Relaxed structures from a DFT study of a vacancy of Hf in HfZrO4 (Pc); polar orthorhombic phase, Hf and Zr in alternate (001) planes

They can include metastable forms, forms that only their symmetry keeps from distorting, and reference structures, such as a clean host or a free molecule. Many lattices were held, and may come from another functional. Learned potentials proposed many of the starting structures, and made any amorphous part.

A supercell with the defect (23 Hf, 96 O and 24 Zr atoms, charge -4), relaxed in r2SCAN:
143
Lattice="-5.2731 -10.1022 5.0861 -5.25 5.0511 -10.1482 5.2808 -5.0511 -10.1641" pbc="T T T"
Zr -0.127 -1.083 -17.864
O -1.389 -4.866 -16.489
O -1.354 0.222 -16.478
O -0.704 -2.186 -15.946
Hf -2.46 -6.246 -15.243
Hf 0.194 -3.862 -15.245
Hf -2.408 -1.159 -15.24
O -3.84 -5.262 -13.959
O -1.188 -4.84 -13.956
O -3.808 -0.186 -13.958
O -1.179 0.2 -13.967
O -1.939 -7.231 -13.432
O -4.56 -2.895 -13.398
O 0.684 -2.886 -13.427
O -1.94 -2.159 -13.41
O -4.564 -7.98 -12.966
Zr -2.832 -8.953 -12.708
Zr -5.419 -6.271 -12.663
Zr -0.156 -6.241 -12.7
Zr -2.78 -3.881 -12.695
Zr 2.502 -3.877 -12.681
Zr -0.133 -1.178 -12.705
Zr -2.782 1.205 -12.668
O 3.72 -5.039 -11.548
O -4.021 -10.323 -11.368
O -1.383 -9.91 -11.418
O -4.02 -5.258 -11.388
O 1.164 -5.226 -11.415
O -1.421 -4.868 -11.407
O -4.028 -0.21 -11.4
O -1.386 0.182 -11.421
O -3.342 -2.868 -10.857
O 1.889 -2.867 -10.863
O -5.96 -2.207 -10.877
O -0.724 -2.194 -10.879
O -0.699 -7.239 -10.849
O -3.298 2.116 -10.785
O -3.258 -7.983 -10.673
O -5.961 -7.189 -10.749
Hf -2.434 -11.268 -10.157
Hf -5.059 -8.913 -10.162
Hf 2.828 -6.199 -10.15
Hf 0.165 -3.881 -10.165
Hf -2.447 -1.169 -10.165
Hf 0.192 -8.951 -10.147
Hf -2.44 -6.239 -10.131
Hf -5.089 -3.895 -10.144
Hf -5.07 1.172 -10.122
O -3.836 -10.306 -8.876
O -1.193 -9.925 -8.882
O -3.831 -5.25 -8.874
O 1.369 -5.268 -8.908
O -6.458 -4.874 -8.879
O -1.217 -4.853 -8.884
O 3.919 -4.909 -8.86
O -3.82 -0.219 -8.874
O -6.436 0.162 -8.875
O -1.195 0.183 -8.914
O -1.95 -12.285 -8.376
O 3.356 -7.276 -8.368
O -7.145 -2.201 -8.378
O -1.924 -2.174 -8.358
O -4.59 -7.951 -8.283
O 0.688 -7.932 -8.332
O -7.22 -7.201 -8.297
O -1.93 -7.184 -8.278
O -4.548 -2.899 -8.335
O 0.7 -2.897 -8.35
O -4.577 2.146 -8.308
Zr 2.522 -3.896 -7.676
Zr -2.778 -8.922 -7.631
Zr 2.494 -8.92 -7.617
Zr -5.421 -6.226 -7.599
Zr -0.133 -6.223 -7.609
Zr -2.771 -3.87 -7.612
Zr -5.411 -1.202 -7.599
Zr -0.135 -1.182 -7.646
Zr -2.791 1.201 -7.62
Zr -0.161 -11.372 -7.517
Zr -8.115 -3.865 -7.534
O -9.11 -5.433 -6.431
O -1.391 0.182 -6.365
O -4.027 -10.29 -6.337
O 1.216 -10.232 -6.336
O -1.413 -9.804 -6.326
O -4.001 -5.244 -6.326
O 1.263 -5.225 -6.339
O -6.594 -4.806 -6.315
O -1.377 -4.838 -6.327
O -4.028 -0.187 -6.323
O -8.553 -2.728 -5.952
O -0.811 -12.202 -5.869
O -3.344 -7.895 -5.776
O 1.916 -7.883 -5.781
O -5.984 -7.235 -5.788
O -0.686 -7.198 -5.753
O -3.332 -2.851 -5.801
O 1.936 -2.856 -5.761
O -0.7 -2.189 -5.815
O -3.337 2.178 -5.772
O -5.925 -2.158 -5.745
Hf -2.404 -11.297 -5.091
Hf -5.079 -8.92 -5.087
Hf 0.168 -8.922 -5.084
Hf -7.745 -6.181 -5.078
Hf -2.435 -6.213 -5.077
Hf -5.071 -3.876 -5.074
Hf 0.209 -3.848 -5.063
Hf -2.433 -1.161 -5.075
O -1.2 0.205 -3.852
O -3.86 -10.283 -3.824
O -1.218 -9.894 -3.823
O -3.812 -5.224 -3.808
O -6.449 -4.872 -3.818
O -1.183 -4.867 -3.81
O -3.832 -0.201 -3.803
O -9.034 -5.358 -3.709
O -4.558 -7.926 -3.283
O -1.935 -7.214 -3.268
O -1.925 -2.204 -3.321
O -1.975 -12.222 -3.215
O -7.166 -7.252 -3.245
O -4.575 -2.887 -3.247
O 0.687 -2.882 -3.232
Zr -2.783 -8.934 -2.566
Zr -5.423 -6.232 -2.539
Zr -0.152 -6.235 -2.54
Zr -2.772 -3.847 -2.519
Zr -0.142 -1.113 -2.468
O -4.03 -10.296 -1.287
O -1.412 -9.899 -1.251
O -4.047 -5.25 -1.251
O -1.412 -4.882 -1.248
O -3.353 -7.904 -0.762
O -5.996 -7.247 -0.732
O -3.365 -2.857 -0.72
O -0.715 -2.23 -0.699
Hf -2.468 -11.259 0.02
Hf -5.085 -8.934 -0.028
Hf -2.456 -6.248 0.017
O -3.878 -10.268 1.215
O -3.795 -5.207 1.256
O -4.563 -7.905 1.72
